Relaxed surfaces of LuCr2Ga4 (I4/mmm)

Miller indices refer to the conventional cell with roughly a = 6.5 Å, c = 5.3 Å. A slab's termination, or an adsorbate's site, needn't be the most stable one. Unless it was free, the lattice is the bulk crystal's, which may come from another functional.

A (101) slab (12 Cr, 24 Ga and 6 Lu atoms), relaxed in r2SCAN:
42
Lattice="6.652 0 0 0 8.423 0 0 0 25.8834" pbc="T T F"
Ga 2.081 1.757 7.524
Ga 4.571 1.757 7.524
Ga 1.245 5.968 7.524
Ga 5.407 5.968 7.524
Cr 0 3.461 7.873
Cr 3.326 7.673 7.873
Lu 0 0.107 8.597
Lu 3.326 4.318 8.597
Cr 3.326 0.745 9.921
Cr 0 4.956 9.921
Ga 1.36 2.632 10.088
Ga 5.292 2.632 10.088
Ga 1.966 6.843 10.088
Ga 4.686 6.843 10.088
Ga 1.282 0.56 11.652
Ga 5.37 0.56 11.652
Ga 2.044 4.772 11.652
Ga 4.608 4.772 11.652
Cr 3.326 2.321 11.981
Cr 0 6.533 11.981
Lu 0 3.17 12.942
Lu 3.326 7.381 12.942
Cr 3.326 4.018 13.902
Cr 0 8.23 13.902
Ga 2.044 1.568 14.231
Ga 4.608 1.568 14.231
Ga 1.282 5.779 14.231
Ga 5.37 5.779 14.231
Ga 1.36 3.708 15.795
Ga 5.292 3.708 15.795
Ga 1.966 7.919 15.795
Ga 4.686 7.919 15.795
Cr 0 1.383 15.963
Cr 3.326 5.595 15.963
Lu 3.326 2.021 17.287
Lu 0 6.233 17.287
Cr 0 2.878 18.01
Cr 3.326 7.09 18.01
Ga 1.245 0.371 18.359
Ga 5.407 0.371 18.359
Ga 2.081 4.583 18.359
Ga 4.571 4.583 18.359

A (101) slab (12 Cr, 24 Ga and 6 Lu atoms, net moment 1 μB), relaxed in r2SCAN:
42
Lattice="6.652 0 0 0 8.423 0 0 0 27.4819" pbc="T T F"
Lu 0 0.35 7.842
Cr 3.326 0.717 8.718
Ga 1.51 2.739 8.698
Ga 5.142 2.739 8.698
Cr 0 4.99 8.655
Ga 1.974 6.87 8.676
Ga 4.678 6.87 8.676
Ga 2.049 4.81 10.368
Ga 4.603 4.81 10.368
Ga 1.29 0.614 10.5
Ga 5.362 0.614 10.5
Cr 3.326 2.336 10.724
Cr 0 6.557 10.719
Lu 0 3.184 11.619
Lu 3.326 7.337 11.606
Cr 3.326 3.995 12.664
Cr 0 8.157 12.755
Ga 2.019 1.593 12.98
Ga 4.633 1.593 12.98
Ga 1.296 5.784 12.954
Ga 5.356 5.784 12.954
Ga 1.307 3.705 14.502
Ga 5.345 3.705 14.502
Ga 2.03 7.937 14.528
Ga 4.622 7.937 14.528
Cr 3.326 5.564 14.727
Cr 0 1.303 14.818
Lu 3.326 2.113 15.863
Lu 0 6.384 15.876
Cr 0 2.961 16.758
Cr 3.326 7.163 16.763
Ga 2.036 4.683 16.982
Ga 4.616 4.683 16.982
Ga 1.277 0.487 17.114
Ga 5.375 0.487 17.114
Cr 3.326 0.308 18.827
Ga 1.816 2.558 18.784
Ga 4.836 2.558 18.784
Cr 0 4.581 18.764
Ga 1.352 6.85 18.806
Ga 5.3 6.85 18.806
Lu 3.326 4.948 19.64

A (001) slab (8 Cr, 16 Ga and 4 Lu atoms, net moment 1.9 μB), relaxed in r2SCAN:
28
Lattice="6.652 0 0 0 6.652 0 0 0 25.5742" pbc="T T F"
Cr 3.326 0 7.912
Lu 0 0 8.867
Ga 1.992 2.044 8.873
Ga 4.66 2.044 8.873
Ga 1.992 4.608 8.873
Ga 4.66 4.608 8.873
Cr 0 3.326 10.106
Cr 3.326 0 10.317
Ga 1.309 1.298 11.478
Ga 5.343 1.298 11.478
Lu 3.326 3.326 11.503
Ga 1.309 5.354 11.478
Ga 5.343 5.354 11.478
Cr 0 3.326 12.693
Cr 3.326 0 12.881
Lu 0 0 14.071
Ga 2.017 2.028 14.097
Ga 4.635 2.028 14.097
Ga 2.017 4.624 14.097
Ga 4.635 4.624 14.097
Cr 0 3.326 15.257
Cr 3.326 0 15.468
Ga 1.334 1.282 16.701
Ga 5.318 1.282 16.701
Lu 3.326 3.326 16.707
Ga 1.334 5.37 16.701
Ga 5.318 5.37 16.701
Cr 0 3.326 17.662

A (301) slab (20 Cr, 40 Ga and 10 Lu atoms), relaxed in r2SCAN:
70
Lattice="6.652 0 0 0 16.8683 0 0 0 24.4093" pbc="T T F"
Cr 3.326 8.069 7.845
Cr 0 16.503 7.845
Ga 1.968 3.821 7.866
Ga 4.684 3.821 7.866
Ga 1.358 12.255 7.866
Ga 5.294 12.255 7.866
Lu 3.326 1.046 8.038
Ga 1.228 6.499 8.047
Ga 5.424 6.499 8.047
Lu 0 9.48 8.038
Ga 2.098 14.933 8.047
Ga 4.554 14.933 8.047
Cr 0 2.126 8.722
Cr 3.326 10.56 8.722
Cr 0 4.586 9.688
Cr 3.326 13.02 9.688
Ga 1.351 0.225 10.017
Ga 5.301 0.225 10.017
Lu 3.326 5.792 9.97
Ga 1.975 8.659 10.017
Ga 4.677 8.659 10.017
Lu 0 14.226 9.97
Ga 2.038 2.891 10.315
Ga 4.614 2.891 10.315
Ga 1.288 11.325 10.315
Ga 5.364 11.325 10.315
Cr 0 6.967 10.665
Cr 3.326 15.401 10.665
Cr 3.326 0.921 11.74
Cr 0 9.355 11.74
Ga 1.323 5.04 12.004
Ga 5.329 5.04 12.004
Ga 2.003 13.474 12.004
Ga 4.649 13.474 12.004
Lu 0 2.125 12.205
Lu 3.326 10.559 12.205
Ga 2.003 7.645 12.406
Ga 4.649 7.645 12.406
Ga 1.323 16.079 12.406
Ga 5.329 16.079 12.406
Cr 3.326 3.329 12.67
Cr 0 11.763 12.67
Cr 3.326 5.717 13.744
Cr 0 14.151 13.744
Ga 2.038 1.359 14.095
Ga 4.614 1.359 14.095
Ga 1.288 9.794 14.095
Ga 5.364 9.794 14.095
Ga 1.351 4.025 14.393
Ga 5.301 4.025 14.393
Lu 0 6.893 14.439
Ga 1.975 12.459 14.393
Ga 4.677 12.459 14.393
Lu 3.326 15.327 14.439
Cr 3.326 8.099 14.721
Cr 0 16.533 14.721
Cr 0 2.124 15.687
Cr 3.326 10.559 15.687
Lu 3.326 3.204 16.371
Ga 2.098 6.186 16.363
Ga 4.554 6.186 16.363
Lu 0 11.638 16.371
Ga 1.228 14.62 16.363
Ga 5.424 14.62 16.363
Ga 1.968 0.43 16.543
Ga 4.684 0.43 16.543
Ga 1.358 8.864 16.543
Ga 5.294 8.864 16.543
Cr 0 4.616 16.564
Cr 3.326 13.05 16.564
